Relaxed point defects in Ni6Si2B (P-62m)

Each is one defect in a periodic cell, named by the atoms that it adds and removes. Nearby atoms may have rearranged, and its site needn't be the most stable one. Unless it was free, the lattice is the bulk crystal's, which may come from another functional.

One interstitial H atom (B2HNi12Si4), relaxed in r2SCAN with the lattice free:
19
Lattice="0 -0.0001 5.8161 3.0002 5.2295 0.0001 -6.0175 0.0099 0" pbc="T T T"
Si -3 1.746 0.029
Ni -3.735 3.947 0.021
Ni -1.54 5.218 0
Ni -0.726 1.263 0.154
Si 0.04 3.435 0.175
Ni -4.738 1.954 1.512
Ni -1.868 3.215 1.512
B -2.97 5.16 1.512
Ni 0.637 5.225 1.512
Si 0.04 3.435 2.85
Ni -0.726 1.263 2.87
Si -3 1.746 2.995
Ni -3.735 3.947 3.004
Ni -1.54 5.218 3.025
Ni -2.294 0.018 4.42
B -0.113 0.096 4.42
Ni 1.07 2.08 4.42
Ni -1.772 3.097 4.42
H -0.873 4.642 4.42
